Relaxed point defects in Ga2GeS (I-42d)

Each is one defect in a periodic cell, named by the atoms that it adds and removes. Nearby atoms may have rearranged, and its site needn't be the most stable one. Unless it was free, the lattice is the bulk crystal's, which may come from another functional.

One S vacancy (Ga24Ge12S11), loosely relaxed in r2SCAN:
47
Lattice="2.7908 -8.3723 -5.6654 2.7908 8.3723 -5.6654 8.3723 -2.7908 5.6654" pbc="T T T"
Ge 5.517 -2.817 -8.586
Ga 7.155 -1.607 -7.348
Ga 4.018 1.592 -7.295
Ga 4.189 -4.081 -7.012
S 5.578 5.519 -5.659
S 5.607 -5.52 -5.623
Ge 8.378 -2.751 -5.636
Ge 3.028 -2.503 -5.56
Ge 8.171 2.54 -5.554
Ga 4.177 -6.972 -4.304
Ga 12.58 -4.151 -4.318
Ga 9.752 -1.274 -4.303
Ga 4.579 -0.873 -4.337
Ga 6.585 0.981 -4.309
Ga 4.16 4.118 -4.259
Ga 7.018 -4.112 -4.157
S 5.63 -8.366 -2.912
Ge 2.862 -5.555 -2.875
S 11.107 -2.756 -2.928
Ge 8.314 0.009 -2.858
Ge 8.376 -5.552 -2.769
S 5.594 -2.784 -2.763
Ge 2.822 -0.045 -2.814
S 11.153 2.743 -2.805
S 5.523 2.757 -2.808
Ge 8.347 5.556 -2.815
Ga 9.773 -9.799 -1.431
Ga 6.955 -6.922 -1.368
Ga 4.249 -4.267 -1.372
Ga 9.795 -4.204 -1.352
Ga 1.424 -1.434 -1.428
Ga 7.023 -1.414 -1.382
Ga 9.714 1.332 -1.411
Ga 4.133 1.377 -1.363
Ga 6.934 4.19 -1.421
Ge 0.043 0 -0.058
S 8.47 -8.301 -0.004
Ge 5.606 0.005 -0.018
S 8.341 2.792 0.008
S 8.292 -2.885 0.079
Ge 11.096 -0.072 0.054
Ga 9.932 -6.824 1.421
Ga 4.255 -1.426 1.376
Ga 6.807 -4.338 1.463
Ga 9.738 -1.474 1.498
Ga 6.904 1.398 1.46
S 8.371 0.03 2.881

One S vacancy (Ga24Ge12S11, charge +2), relaxed in HSE06:
47
Lattice="2.7908 -8.3723 -5.6654 2.7908 8.3723 -5.6654 8.3723 -2.7908 5.6654" pbc="T T T"
Ge 5.489 -2.803 -8.578
Ga 7.182 -1.625 -7.408
Ga 3.94 1.611 -7.385
Ga 4.213 -4.19 -7.072
S 5.604 -5.581 -5.671
Ge 8.381 2.767 -5.658
Ge 8.318 -2.749 -5.638
Ge 2.782 2.779 -5.642
Ga 4.181 -7.006 -4.313
Ga 12.557 -4.15 -4.32
Ga 9.718 -1.321 -4.325
Ga 4.174 4.212 -4.295
Ga 6.994 -4.204 -4.239
Ga 3.949 -1.638 -3.949
Ga 7.203 1.638 -3.92
S 5.631 -8.364 -2.908
Ge 2.862 -5.597 -2.88
S 11.074 -2.781 -2.933
Ge 8.38 -5.581 -2.826
Ge 8.379 -0.072 -2.773
Ge 2.792 0.068 -2.782
S 11.169 2.77 -2.833
S 5.555 2.871 -2.773
Ge 8.378 5.572 -2.835
S 5.569 -2.863 -2.746
Ga 9.789 -9.787 -1.466
Ga 6.994 -6.962 -1.405
Ga 9.749 -4.2 -1.404
Ga 1.387 -1.386 -1.421
Ga 6.964 -1.402 -1.362
Ga 4.226 1.377 -1.373
Ga 9.759 1.39 -1.396
Ga 6.981 4.272 -1.365
Ga 4.145 -4.257 -1.343
S 8.392 -8.377 -0.024
Ge 11.178 -5.588 -0.033
S 2.798 -2.784 -0.009
S 8.377 -2.803 0.019
Ge 5.62 0.016 0.013
S 8.358 2.805 -0.01
Ga 9.789 -6.986 1.406
Ga 6.959 -4.198 1.434
Ga 4.265 -1.405 1.388
Ga 9.774 -1.417 1.414
Ga 6.968 1.409 1.432
S 8.395 0.012 2.821
Ge 8.371 -2.779 5.619

One S vacancy (Ga24Ge12S11, charge +1, atomic moments summing to 0.4 μB), loosely relaxed in HSE06:
47
Lattice="2.7908 -8.3723 -5.6654 2.7908 8.3723 -5.6654 8.3723 -2.7908 5.6654" pbc="T T T"
Ge 5.531 -2.794 -8.569
Ga 6.918 -1.373 -7.194
Ga 4.223 1.331 -7.152
Ga 4.21 -4.179 -7.103
S 5.612 -5.571 -5.681
Ge 8.274 -2.695 -5.678
Ge 2.856 2.712 -5.672
Ge 8.37 2.765 -5.676
Ga 4.18 -6.973 -4.302
Ga 12.548 -4.171 -4.297
Ga 9.722 -1.357 -4.299
Ga 4.167 4.205 -4.302
Ga 7.014 -4.176 -4.243
Ga 4.012 -1.547 -4.075
Ga 7.163 1.574 -3.988
S 5.586 -8.359 -2.887
Ge 2.817 -5.61 -2.865
S 11.113 -2.768 -2.904
Ge 8.375 -5.588 -2.831
S 5.564 -2.837 -2.777
Ge 8.379 -0.075 -2.773
Ge 2.798 0.049 -2.794
S 11.158 2.78 -2.837
S 5.561 2.867 -2.797
Ge 8.373 5.573 -2.83
Ga 9.792 -9.791 -1.458
Ga 6.978 -6.978 -1.424
Ga 4.156 -4.251 -1.39
Ga 9.769 -4.198 -1.436
Ga 1.396 -1.387 -1.415
Ga 6.954 -1.406 -1.365
Ga 9.797 1.344 -1.398
Ga 4.218 1.387 -1.39
Ga 6.946 4.282 -1.379
S 8.388 -8.387 -0.02
Ge 11.167 -5.6 -0.046
S 2.811 -2.784 -0.01
S 8.389 -2.798 0.008
Ge 5.589 0.009 0.008
S 8.369 2.802 -0.035
Ga 9.784 -6.988 1.416
Ga 6.947 -4.192 1.419
Ga 4.233 -1.388 1.422
Ga 9.795 -1.401 1.415
Ga 6.956 1.417 1.402
S 8.384 0.021 2.799
Ge 8.371 -2.784 5.639

One S vacancy (Ga24Ge12S11), relaxed in HSE06:
47
Lattice="2.7908 -8.3723 -5.6654 2.7908 8.3723 -5.6654 8.3723 -2.7908 5.6654" pbc="T T T"
Ge 5.512 -2.819 -8.586
Ga 7.147 -1.598 -7.344
Ga 4.005 1.591 -7.309
Ga 4.187 -4.079 -7
S 5.585 5.52 -5.661
S 5.611 -5.522 -5.619
Ge 8.369 -2.751 -5.629
Ge 3.027 -2.496 -5.55
Ge 8.155 2.531 -5.548
Ga 4.178 -6.98 -4.305
Ga 12.577 -4.144 -4.316
Ga 9.755 -1.277 -4.301
Ga 4.578 -0.881 -4.342
Ga 6.584 0.96 -4.322
Ga 4.174 4.118 -4.254
Ga 7 -4.105 -4.144
S 5.627 -8.368 -2.906
Ge 2.861 -5.558 -2.877
S 11.102 -2.758 -2.921
Ge 8.32 0.02 -2.857
Ge 8.376 -5.556 -2.774
S 5.572 -2.771 -2.759
Ge 2.832 -0.06 -2.815
S 5.538 2.754 -2.811
S 11.152 2.752 -2.814
Ge 8.345 5.554 -2.817
Ga 9.776 -9.789 -1.442
Ga 6.955 -6.923 -1.355
Ga 4.244 -4.269 -1.37
Ga 1.421 -1.436 -1.425
Ga 7.033 -1.426 -1.392
Ga 9.721 1.345 -1.404
Ga 4.136 1.384 -1.375
Ga 6.93 4.187 -1.415
Ga 9.789 -4.209 -1.344
Ge 0.037 0.002 -0.062
S 8.475 -8.303 -0.003
Ge 5.612 0.003 -0.035
S 8.346 2.797 0.012
S 8.302 -2.881 0.086
Ge 11.105 -0.071 0.059
Ga 9.935 -6.815 1.419
Ga 4.255 -1.422 1.37
Ga 6.804 -4.341 1.454
Ga 9.747 -1.481 1.501
Ga 6.91 1.392 1.455
S 8.38 0.04 2.875

One S vacancy (Ga24Ge12S11, charge -1, atomic moments summing to 0.6 μB), relaxed in HSE06:
47
Lattice="2.7908 -8.3723 -5.6654 2.7908 8.3723 -5.6654 8.3723 -2.7908 5.6654" pbc="T T T"
Ge 5.564 -2.794 -8.582
Ga 4.195 -4.064 -7.051
Ga 6.651 -1.131 -7.12
Ga 4.483 1.088 -7.08
S 5.623 -5.503 -5.65
Ge 8.19 -2.584 -5.732
Ge 2.926 2.582 -5.716
S 5.586 5.526 -5.657
Ge 3.003 -2.54 -5.557
Ge 8.158 2.521 -5.548
Ga 4.198 -6.915 -4.292
Ga 12.538 -4.205 -4.317
Ga 9.745 -1.357 -4.299
Ga 4.544 -0.922 -4.313
Ga 6.631 0.942 -4.273
Ga 4.153 4.095 -4.255
Ga 7.026 -4.06 -4.177
S 5.57 -8.337 -2.896
S 11.137 -2.796 -2.926
Ge 2.795 -5.593 -2.843
Ge 8.373 -5.547 -2.796
Ge 8.353 -0.056 -2.814
Ge 2.804 -0.026 -2.8
S 5.545 2.77 -2.793
S 11.147 2.755 -2.807
Ge 8.326 5.582 -2.813
S 5.562 -2.8 -2.73
Ga 9.788 -9.792 -1.439
Ga 6.925 -6.928 -1.404
Ga 4.212 -4.301 -1.372
Ga 9.816 -4.207 -1.384
Ga 7.011 -1.457 -1.357
Ga 1.411 -1.423 -1.397
Ga 9.802 1.265 -1.407
Ga 4.15 1.4 -1.377
Ga 6.836 4.285 -1.415
S 8.443 -8.314 -0.021
Ge 0.029 0.015 -0.01
Ge 5.59 -0.003 -0.02
S 8.322 2.792 -0.042
S 8.313 -2.894 0.093
Ga 9.905 -6.866 1.418
Ga 4.2 -1.384 1.406
Ga 9.797 -1.44 1.439
Ga 6.919 1.41 1.425
Ga 6.784 -4.338 1.471
S 8.386 0.04 2.839

One S vacancy (Ga24Ge12S11, charge -2), relaxed in HSE06:
47
Lattice="2.7908 -8.3723 -5.6654 2.7908 8.3723 -5.6654 8.3723 -2.7908 5.6654" pbc="T T T"
Ge 5.614 -2.818 -8.59
Ge 5.55 2.802 -8.51
Ga 6.517 -1.016 -7.159
Ga 4.208 -4.051 -7.068
Ga 4.607 0.97 -7.131
Ge 8.127 -2.512 -5.783
Ge 3.012 2.515 -5.769
Ge 2.798 -8.355 -5.654
S 5.628 -5.493 -5.651
S 5.585 5.535 -5.658
Ge 3.048 -2.495 -5.569
Ge 8.13 2.495 -5.545
Ga 4.182 -6.885 -4.289
Ga 12.542 -4.241 -4.308
Ga 9.741 -1.358 -4.323
Ga 4.592 -0.894 -4.253
Ga 4.157 4.057 -4.269
Ga 7.046 -4.028 -4.197
Ga 6.609 0.885 -4.236
S 11.139 -2.808 -2.959
S 5.565 -8.325 -2.922
Ge 8.375 -5.529 -2.803
Ge 2.802 -0.044 -2.805
Ge 8.391 -0.038 -2.818
S 5.559 2.761 -2.779
S 11.158 2.777 -2.82
Ge 8.318 5.584 -2.814
S 5.583 -2.793 -2.712
Ga 9.786 -9.79 -1.443
Ga 6.915 -6.917 -1.418
Ga 4.204 -4.303 -1.379
Ga 9.842 -4.199 -1.398
Ga 1.398 -1.39 -1.382
Ga 7.045 -1.439 -1.359
Ga 9.878 1.233 -1.417
Ga 4.139 1.394 -1.38
Ga 6.807 4.311 -1.407
S 8.328 2.781 -0.06
S 8.449 -8.29 -0.046
Ge 5.595 -0.002 -0.025
S 8.318 -2.902 0.095
Ga 9.948 -6.816 1.396
Ga 4.199 -1.377 1.399
Ga 9.833 -1.438 1.421
Ga 6.922 1.417 1.418
Ga 6.768 -4.345 1.459
S 8.384 0.038 2.827
